Computed properties of H2Hg2O3 (P-3m1)

This crystal was derived from H2Cd2O3 (P-3m1; itself a constructed crystal) by replacing Cd by Hg.

Method
We optimised the atoms and lattice with plane-wave rev-vdW-DF2 in VASP, keeping the symmetry. For comparison we relaxed it with r2SCAN+D3(BJ) (GPAW) and BEEF-vdW (VASP).

Computing times, on virtual CPUs of a shared Intel Xeon server
Method | k-points | One run
rev-vdW-DF2 (VASP) | 13×13×5 | not given
BEEF-vdW (VASP) | 13×13×5 | not given
r2SCAN+D3(BJ) (GPAW) | 13×13×5 | 2.5 min on 8 CPUs
HSE06+D3(BJ) (VASP) | 7×7×3 | not given
RPA@r2SCAN (VASP) | n/a | not given
One run is the wall time to compute the 7-atom cell from scratch, at fixed geometry with those k-points, plus any analysis of its bands, orbitals and charges, which differs between methods. The RPA's time for a cell covers about twenty starts of its program, on the primitive cell and several k-meshes, which count as one run.

A machine-learned potential finds that this structure, once disturbed, distorts and gains at least 105 meV per atom. BEEF-vdW is a GGA with nonlocal correlation for dispersion forces, fitted with surface chemistry in mind. The density of states is a broadened average over interpolated bands, and can be 20% or more from the value at the Fermi level itself.

Structure
{"space_group": "P-3m1 (No. 164)", "abc_angstrom": [3.597, 3.597, 7.62], "angles": [90, 90, 120], "sites": [["H", "2d", 0.6667, 0.3333, 0.4571], ["O", "1a", 0, 0, 0], ["O", "2d", 0.6667, 0.3333, 0.3282], ["Hg", "2d", 0.3333, 0.6667, 0.1754]]}

Properties
Property | rev-vdW-DF2 | r2SCAN+D3(BJ) | BEEF-vdW
Formation energy (eV/atom) | −0.551 | −0.585 | −0.432
Volume per atom (Å³) | 12.19 | 11.89 | 13.33
Density of states at E_F (states/eV per atom) | 0.28 | 0.21 | 0.31

It has no band gap in rev-vdW-DF2, and the states at the Fermi level are mainly O p and Hg d. Local-orbital LDA in the program SIESTA disagrees on the formation energy, giving −0.835 eV/atom.

Stability
At 0 K, BEEF-vdW finds almost no stiffness against one strain. The RPA's numerical error is about 5 meV per atom in a crystal with a clear gap and 15 in one without, or at times three times that, so it doesn't resolve smaller differences. In RPA@r2SCAN (VASP), at the rev-vdW-DF2 geometry and so with some strain energy, this crystal's formation energy from the elements is −0.520 eV/atom.